Relaxed structures from a DFT study of SiH3SiH2 adsorbed on Si-terminated TaSi2(10-12)

They can include metastable forms and reference structures, such as a clean host or a free molecule. Learned potentials proposed many of the starting structures, and made any amorphous part.

A slab (H5Si62Ta27), relaxed in rev-vdW-DF2 with the first 45 atoms held:
94
Lattice="14.3049 0 0 -4.6427 10.6756 0 0 0 25" pbc="T T F"
Si 10.787 1.638 6
Si 6.519 2.264 6.038
Si -0.298 5.197 6
Si 9.74 5.822 6.038
Si 2.923 8.755 6
Si -1.344 9.381 6.038
Si 13.721 0.529 6.488
Si 2.636 4.087 6.488
Si 5.857 7.646 6.488
Ta 8.317 0.564 6.88
Si 4.068 1.101 6.86
Ta 11.538 4.123 6.88
Si 7.289 4.66 6.86
Ta 0.454 7.681 6.88
Si 10.509 8.218 6.86
Ta 0.257 3.004 7.31
Ta 3.478 6.563 7.31
Ta 6.698 10.121 7.31
Ta 1.67 0.107 7.74
Ta 4.891 3.665 7.74
Ta 8.112 7.224 7.74
Si 9.069 3.049 7.759
Si -2.015 6.607 7.759
Si 1.205 10.166 7.759
Si 12.182 1.921 8.132
Si 1.098 5.48 8.132
Si 4.319 9.038 8.132
Si 6.761 2.045 8.581
Si 2.493 2.671 8.62
Si 9.981 5.604 8.581
Si 5.714 6.229 8.62
Si -1.103 9.162 8.581
Si 8.935 9.788 8.62
Si 9.695 0.936 9.069
Si -1.389 4.494 9.069
Si 1.831 8.053 9.069
Si 0.042 1.508 9.442
Si 3.263 5.067 9.442
Si 6.483 8.625 9.442
Ta 4.291 0.971 9.461
Ta 7.512 4.53 9.461
Ta 10.733 8.088 9.461
Ta 10.536 3.411 9.891
Ta -0.548 6.97 9.891
Ta 2.672 10.528 9.891
Ta 11.955 0.515 10.305
Si 5.035 3.436 10.299
Ta 0.86 4.073 10.299
Si 8.289 7.001 10.341
Ta 4.083 7.638 10.299
Si -2.824 10.558 10.314
Si 8.181 2.318 10.687
Si 11.392 5.886 10.73
Si 0.313 9.449 10.685
Si 12.773 3.079 11.163
Si 5.914 6.004 11.19
Si 1.701 6.635 11.156
Si 4.913 10.199 11.179
Si 2.694 2.459 11.262
Si 9.131 9.55 11.26
Si 5.639 1.356 11.707
Si -2.207 8.475 11.699
Si 8.868 4.898 11.763
Ta 0.279 1.404 12.024
Ta 3.508 4.964 12.02
Ta 6.713 8.527 12.02
Si 10.385 1.944 12.249
Si -0.669 5.469 12.2
Si 2.539 9.028 12.197
Ta 3.323 0.229 12.388
Ta 6.509 3.782 12.361
Ta 9.767 7.336 12.517
Ta 7.897 0.89 12.799
Ta 0.079 8.045 12.818
Si 1.132 3.834 12.937
Ta 11.173 4.505 12.912
Si 4.365 7.359 12.945
Si 12.155 0.256 12.956
Si 4.157 2.667 13.235
Si 7.187 6.255 13.23
Si -3.689 9.829 13.2
Si 12.784 2.608 13.555
Si 1.709 6.229 13.56
Si -2.081 6.939 13.607
Si 4.825 9.704 13.583
Si 1.012 10.442 13.616
Si 8.737 3.238 13.661
H 9.361 7.537 14.368
H 11.106 4.699 14.794
Si 10.05 6.053 14.88
Si 8.589 4.397 15.706
H 10.843 6.708 15.977
H 7.233 4.604 16.304
H 9.466 3.707 16.716

A slab (H5Si62Ta27), relaxed in rev-vdW-DF2 with the first 45 atoms held:
94
Lattice="14.3049 0 0 -4.6427 10.6756 0 0 0 25" pbc="T T F"
Si 10.787 1.638 6
Si 6.519 2.264 6.038
Si -0.298 5.197 6
Si 9.74 5.822 6.038
Si 2.923 8.755 6
Si -1.344 9.381 6.038
Si 13.721 0.529 6.488
Si 2.636 4.087 6.488
Si 5.857 7.646 6.488
Ta 8.317 0.564 6.88
Si 4.068 1.101 6.86
Ta 11.538 4.123 6.88
Si 7.289 4.66 6.86
Ta 0.454 7.681 6.88
Si 10.509 8.218 6.86
Ta 0.257 3.004 7.31
Ta 3.478 6.563 7.31
Ta 6.698 10.121 7.31
Ta 1.67 0.107 7.74
Ta 4.891 3.665 7.74
Ta 8.112 7.224 7.74
Si 9.069 3.049 7.759
Si -2.015 6.607 7.759
Si 1.205 10.166 7.759
Si 12.182 1.921 8.132
Si 1.098 5.48 8.132
Si 4.319 9.038 8.132
Si 6.761 2.045 8.581
Si 2.493 2.671 8.62
Si 9.981 5.604 8.581
Si 5.714 6.229 8.62
Si -1.103 9.162 8.581
Si 8.935 9.788 8.62
Si 9.695 0.936 9.069
Si -1.389 4.494 9.069
Si 1.831 8.053 9.069
Si 0.042 1.508 9.442
Si 3.263 5.067 9.442
Si 6.483 8.625 9.442
Ta 4.291 0.971 9.461
Ta 7.512 4.53 9.461
Ta 10.733 8.088 9.461
Ta 10.536 3.411 9.891
Ta -0.548 6.97 9.891
Ta 2.672 10.528 9.891
Ta 11.952 0.517 10.319
Si 5.037 3.434 10.31
Ta 0.86 4.072 10.302
Si 8.285 7.01 10.336
Ta 4.081 7.638 10.296
Si -2.822 10.563 10.313
Si 8.179 2.33 10.701
Si 11.391 5.891 10.711
Si 0.309 9.447 10.69
Si 12.78 3.107 11.234
Si 5.907 5.999 11.186
Si 1.699 6.636 11.156
Si 9.149 9.535 11.23
Si 4.914 10.202 11.179
Si 2.701 2.456 11.261
Si 5.641 1.357 11.719
Si 8.838 4.932 11.702
Si -2.215 8.476 11.705
Ta 0.284 1.4 12.02
Ta 3.502 4.962 12.021
Ta 6.702 8.513 12.024
Si 10.45 1.897 12.226
Si -0.672 5.463 12.175
Si 2.541 9.04 12.192
Ta 3.32 0.227 12.393
Ta 6.523 3.791 12.385
Ta 9.769 7.322 12.521
Ta 7.906 0.894 12.84
Ta 0.074 8.04 12.832
Si 1.141 3.829 12.943
Ta 11.091 4.53 12.897
Si 4.344 7.367 12.935
Si 12.252 0.16 12.961
Si 4.143 2.663 13.25
Si 7.178 6.239 13.228
Si -3.728 9.83 13.215
Si 8.832 3.246 13.52
Si 12.695 2.416 13.63
Si 1.731 6.238 13.562
Si -2.084 6.904 13.598
Si 4.84 9.713 13.582
Si 1.005 10.429 13.62
H 9.415 7.37 14.414
Si 9.974 5.876 14.892
Si 12.119 3.953 15.269
H 8.728 5.407 15.596
H -0.983 4.634 15.841
H 10.819 6.465 15.995
H 11.324 3.323 16.37

A slab (H5Si62Ta27), relaxed in rev-vdW-DF2 with the first 45 atoms held:
94
Lattice="14.3049 0 0 -4.6427 10.6756 0 0 0 25" pbc="T T F"
Si 10.787 1.638 6
Si 6.519 2.264 6.038
Si -0.298 5.197 6
Si 9.74 5.822 6.038
Si 2.923 8.755 6
Si -1.344 9.381 6.038
Si 13.721 0.529 6.488
Si 2.636 4.087 6.488
Si 5.857 7.646 6.488
Ta 8.317 0.564 6.88
Si 4.068 1.101 6.86
Ta 11.538 4.123 6.88
Si 7.289 4.66 6.86
Ta 0.454 7.681 6.88
Si 10.509 8.218 6.86
Ta 0.257 3.004 7.31
Ta 3.478 6.563 7.31
Ta 6.698 10.121 7.31
Ta 1.67 0.107 7.74
Ta 4.891 3.665 7.74
Ta 8.112 7.224 7.74
Si 9.069 3.049 7.759
Si -2.015 6.607 7.759
Si 1.205 10.166 7.759
Si 12.182 1.921 8.132
Si 1.098 5.48 8.132
Si 4.319 9.038 8.132
Si 6.761 2.045 8.581
Si 2.493 2.671 8.62
Si 9.981 5.604 8.581
Si 5.714 6.229 8.62
Si -1.103 9.162 8.581
Si 8.935 9.788 8.62
Si 9.695 0.936 9.069
Si -1.389 4.494 9.069
Si 1.831 8.053 9.069
Si 0.042 1.508 9.442
Si 3.263 5.067 9.442
Si 6.483 8.625 9.442
Ta 4.291 0.971 9.461
Ta 7.512 4.53 9.461
Ta 10.733 8.088 9.461
Ta 10.536 3.411 9.891
Ta -0.548 6.97 9.891
Ta 2.672 10.528 9.891
Ta 11.95 0.514 10.307
Si 5.033 3.432 10.301
Ta 0.861 4.074 10.306
Si 8.283 7.022 10.329
Ta 4.078 7.635 10.297
Si -2.82 10.563 10.313
Si 8.184 2.324 10.693
Si 11.394 5.883 10.739
Si 0.313 9.443 10.691
Si 12.766 3.105 11.192
Si 5.894 6.004 11.182
Si 1.696 6.636 11.164
Si 9.14 9.561 11.24
Si 4.908 10.196 11.17
Si 2.704 2.459 11.263
Si 5.651 1.35 11.712
Si 8.882 4.933 11.727
Si -2.198 8.473 11.696
Ta 0.283 1.418 12.013
Ta 3.515 4.964 12.022
Ta 6.716 8.53 12.014
Si 10.405 1.905 12.185
Si -0.674 5.473 12.214
Si 2.544 9.033 12.202
Ta 3.335 0.231 12.388
Ta 6.533 3.789 12.352
Ta 9.766 7.375 12.486
Ta 7.911 0.897 12.833
Ta 0.064 8.031 12.837
Si 1.135 3.822 12.949
Ta 11.136 4.458 12.947
Si 4.354 7.369 12.944
Si 12.216 0.183 12.969
Si 4.174 2.667 13.239
Si 7.309 6.23 13.214
Si -3.673 9.862 13.179
Si 12.709 2.503 13.552
Si 8.822 3.241 13.552
Si 1.69 6.197 13.566
Si -2.148 6.916 13.595
Si 4.876 9.741 13.574
Si 1.008 10.421 13.616
H 9.661 7.779 14.406
H 11.532 4.496 14.822
Si 8.719 6.594 15.006
Si 10.271 4.986 15.71
H 8.117 7.465 16.072
H 9.73 3.794 16.431
H 11.203 5.705 16.655

A slab (H5Si62Ta27), relaxed in rev-vdW-DF2 with the first 45 atoms held:
94
Lattice="14.3049 0 0 -4.6427 10.6756 0 0 0 25" pbc="T T F"
Si 10.787 1.638 6
Si 6.519 2.264 6.038
Si -0.298 5.197 6
Si 9.74 5.822 6.038
Si 2.923 8.755 6
Si -1.344 9.381 6.038
Si 13.721 0.529 6.488
Si 2.636 4.087 6.488
Si 5.857 7.646 6.488
Ta 8.317 0.564 6.88
Si 4.068 1.101 6.86
Ta 11.538 4.123 6.88
Si 7.289 4.66 6.86
Ta 0.454 7.681 6.88
Si 10.509 8.218 6.86
Ta 0.257 3.004 7.31
Ta 3.478 6.563 7.31
Ta 6.698 10.121 7.31
Ta 1.67 0.107 7.74
Ta 4.891 3.665 7.74
Ta 8.112 7.224 7.74
Si 9.069 3.049 7.759
Si -2.015 6.607 7.759
Si 1.205 10.166 7.759
Si 12.182 1.921 8.132
Si 1.098 5.48 8.132
Si 4.319 9.038 8.132
Si 6.761 2.045 8.581
Si 2.493 2.671 8.62
Si 9.981 5.604 8.581
Si 5.714 6.229 8.62
Si -1.103 9.162 8.581
Si 8.935 9.788 8.62
Si 9.695 0.936 9.069
Si -1.389 4.494 9.069
Si 1.831 8.053 9.069
Si 0.042 1.508 9.442
Si 3.263 5.067 9.442
Si 6.483 8.625 9.442
Ta 4.291 0.971 9.461
Ta 7.512 4.53 9.461
Ta 10.733 8.088 9.461
Ta 10.536 3.411 9.891
Ta -0.548 6.97 9.891
Ta 2.672 10.528 9.891
Ta 11.94 0.521 10.303
Si 5.054 3.461 10.302
Ta 0.87 4.069 10.307
Si 8.268 7.013 10.309
Ta 4.083 7.622 10.293
Si -2.819 10.562 10.319
Si 8.182 2.32 10.719
Si 11.398 5.886 10.695
Si 0.317 9.44 10.701
Si 12.772 3.083 11.173
Si 5.935 6.025 11.238
Si 1.684 6.628 11.168
Si 9.139 9.57 11.224
Si 4.914 10.21 11.178
Si 2.697 2.443 11.288
Si 5.64 1.383 11.725
Si 8.891 4.944 11.68
Si -2.22 8.478 11.727
Ta 0.269 1.407 12.024
Ta 3.505 4.996 11.999
Ta 6.728 8.525 12.021
Si 10.391 1.933 12.21
Si -0.7 5.465 12.205
Si 2.588 8.986 12.15
Ta 3.307 0.208 12.448
Ta 6.565 3.811 12.37
Ta 9.765 7.353 12.386
Ta 11.13 4.469 12.839
Ta 0.054 7.974 12.819
Si 12.199 0.264 12.942
Ta 7.912 0.924 12.943
Si 4.384 7.333 12.947
Si 1.11 3.802 12.96
Si 7.37 6.229 13.237
Si -3.793 9.789 13.243
Si 4.187 2.852 13.254
Si 0.984 10.28 13.525
Si 12.73 2.619 13.578
Si 8.859 3.401 13.612
Si 1.647 6.145 13.581
Si -2.214 6.867 13.625
Si 4.897 9.694 13.562
H 2.843 0.195 14.326
H 8.231 1.349 14.752
Si 4.053 1.218 14.863
Si 6.571 1.102 15.285
H 6.526 2.441 15.966
H 3.369 1.383 16.187
H 6.786 0.062 16.34

A slab (H5Si62Ta27), relaxed in rev-vdW-DF2 with the first 45 atoms held:
94
Lattice="14.3049 0 0 -4.6427 10.6756 0 0 0 25" pbc="T T F"
Si 10.787 1.638 6
Si 6.519 2.264 6.038
Si -0.298 5.197 6
Si 9.74 5.822 6.038
Si 2.923 8.755 6
Si -1.344 9.381 6.038
Si 13.721 0.529 6.488
Si 2.636 4.087 6.488
Si 5.857 7.646 6.488
Ta 8.317 0.564 6.88
Si 4.068 1.101 6.86
Ta 11.538 4.123 6.88
Si 7.289 4.66 6.86
Ta 0.454 7.681 6.88
Si 10.509 8.218 6.86
Ta 0.257 3.004 7.31
Ta 3.478 6.563 7.31
Ta 6.698 10.121 7.31
Ta 1.67 0.107 7.74
Ta 4.891 3.665 7.74
Ta 8.112 7.224 7.74
Si 9.069 3.049 7.759
Si -2.015 6.607 7.759
Si 1.205 10.166 7.759
Si 12.182 1.921 8.132
Si 1.098 5.48 8.132
Si 4.319 9.038 8.132
Si 6.761 2.045 8.581
Si 2.493 2.671 8.62
Si 9.981 5.604 8.581
Si 5.714 6.229 8.62
Si -1.103 9.162 8.581
Si 8.935 9.788 8.62
Si 9.695 0.936 9.069
Si -1.389 4.494 9.069
Si 1.831 8.053 9.069
Si 0.042 1.508 9.442
Si 3.263 5.067 9.442
Si 6.483 8.625 9.442
Ta 4.291 0.971 9.461
Ta 7.512 4.53 9.461
Ta 10.733 8.088 9.461
Ta 10.536 3.411 9.891
Ta -0.548 6.97 9.891
Ta 2.672 10.528 9.891
Ta 11.943 0.507 10.296
Si 5.058 3.449 10.309
Ta 0.875 4.069 10.338
Si 8.26 7 10.305
Ta 4.084 7.623 10.294
Si -2.824 10.571 10.339
Si 8.173 2.322 10.695
Si 11.404 5.876 10.691
Si 0.317 9.446 10.705
Si 2.776 2.472 11.185
Si 12.792 3.076 11.188
Si 1.677 6.649 11.183
Si 9.123 9.563 11.247
Si 4.908 10.184 11.161
Si 5.933 6.018 11.255
Si 8.867 4.91 11.708
Si -2.192 8.456 11.693
Si 5.623 1.344 11.754
Ta 3.515 5.008 11.994
Ta 6.72 8.517 12.024
Ta 0.297 1.391 12.172
Si 10.39 1.925 12.186
Si -0.698 5.478 12.211
Si 2.538 9.041 12.199
Ta 6.555 3.784 12.39
Ta 9.765 7.319 12.363
Ta 3.277 0.239 12.464
Ta 7.902 0.91 12.835
Ta 11.124 4.467 12.838
Ta 0.058 8.026 12.843
Si 12.164 0.259 12.937
Si 4.339 7.4 12.934
Si 1.169 3.947 12.973
Si 4.172 2.805 13.236
Si 7.37 6.216 13.245
Si -3.755 9.645 13.231
Si 12.678 2.61 13.6
Si 8.863 3.303 13.611
Si 1.742 6.262 13.613
Si -2.213 6.857 13.617
Si 4.908 9.774 13.565
Si 1.019 10.397 13.632
H 0.486 1.204 14.047
Si 2.072 1.889 14.137
H 2.721 0.296 14.311
Si 1.911 2.33 16.437
H 1.961 3.808 16.64
H 0.636 1.793 17.001
H 3.078 1.687 17.109

A slab (H5Si62Ta27), relaxed in rev-vdW-DF2 with the first 45 atoms held:
94
Lattice="14.3049 0 0 -4.6427 10.6756 0 0 0 25" pbc="T T F"
Si 10.787 1.638 6
Si 6.519 2.264 6.038
Si -0.298 5.197 6
Si 9.74 5.822 6.038
Si 2.923 8.755 6
Si -1.344 9.381 6.038
Si 13.721 0.529 6.488
Si 2.636 4.087 6.488
Si 5.857 7.646 6.488
Ta 8.317 0.564 6.88
Si 4.068 1.101 6.86
Ta 11.538 4.123 6.88
Si 7.289 4.66 6.86
Ta 0.454 7.681 6.88
Si 10.509 8.218 6.86
Ta 0.257 3.004 7.31
Ta 3.478 6.563 7.31
Ta 6.698 10.121 7.31
Ta 1.67 0.107 7.74
Ta 4.891 3.665 7.74
Ta 8.112 7.224 7.74
Si 9.069 3.049 7.759
Si -2.015 6.607 7.759
Si 1.205 10.166 7.759
Si 12.182 1.921 8.132
Si 1.098 5.48 8.132
Si 4.319 9.038 8.132
Si 6.761 2.045 8.581
Si 2.493 2.671 8.62
Si 9.981 5.604 8.581
Si 5.714 6.229 8.62
Si -1.103 9.162 8.581
Si 8.935 9.788 8.62
Si 9.695 0.936 9.069
Si -1.389 4.494 9.069
Si 1.831 8.053 9.069
Si 0.042 1.508 9.442
Si 3.263 5.067 9.442
Si 6.483 8.625 9.442
Ta 4.291 0.971 9.461
Ta 7.512 4.53 9.461
Ta 10.733 8.088 9.461
Ta 10.536 3.411 9.891
Ta -0.548 6.97 9.891
Ta 2.672 10.528 9.891
Ta 11.952 0.506 10.297
Si 5.033 3.439 10.313
Ta 0.855 4.077 10.3
Si 8.288 7.011 10.335
Ta 4.086 7.632 10.296
Si -2.819 10.557 10.319
Si 8.175 2.315 10.701
Si 11.388 5.887 10.732
Si 0.312 9.448 10.688
Si 2.69 2.443 11.226
Si 12.778 3.082 11.166
Si 5.902 5.988 11.228
Si 1.695 6.641 11.158
Si 4.904 10.191 11.167
Si 9.138 9.546 11.251
Si 5.644 1.352 11.722
Si 8.855 4.879 11.703
Si -2.203 8.463 11.71
Ta 0.277 1.406 12.024
Ta 3.488 4.959 12.02
Ta 6.706 8.547 12.01
Si 10.43 1.884 12.165
Si -0.673 5.469 12.194
Si 2.527 9.024 12.197
Ta 3.333 0.225 12.403
Ta 6.522 3.766 12.443
Ta 9.774 7.322 12.524
Ta 7.919 0.877 12.824
Ta 0.067 8.04 12.823
Si 12.197 0.231 12.948
Si 1.117 3.827 12.942
Ta 11.139 4.49 12.928
Si 4.332 7.362 12.945
Si 4.085 2.678 13.246
Si -3.686 9.832 13.197
Si 7.268 6.392 13.262
Si 12.752 2.579 13.56
Si 1.673 6.2 13.561
Si -2.093 6.898 13.625
Si 4.866 9.716 13.581
Si 1.026 10.431 13.632
Si 8.849 3.189 13.658
H 5.973 3.525 14.237
H 9.577 7.455 14.393
Si 9.568 5.709 14.633
Si 7.268 4.669 14.779
H 11.107 4.853 14.767
H 9.713 5.983 16.102
H 6.79 4.63 16.19
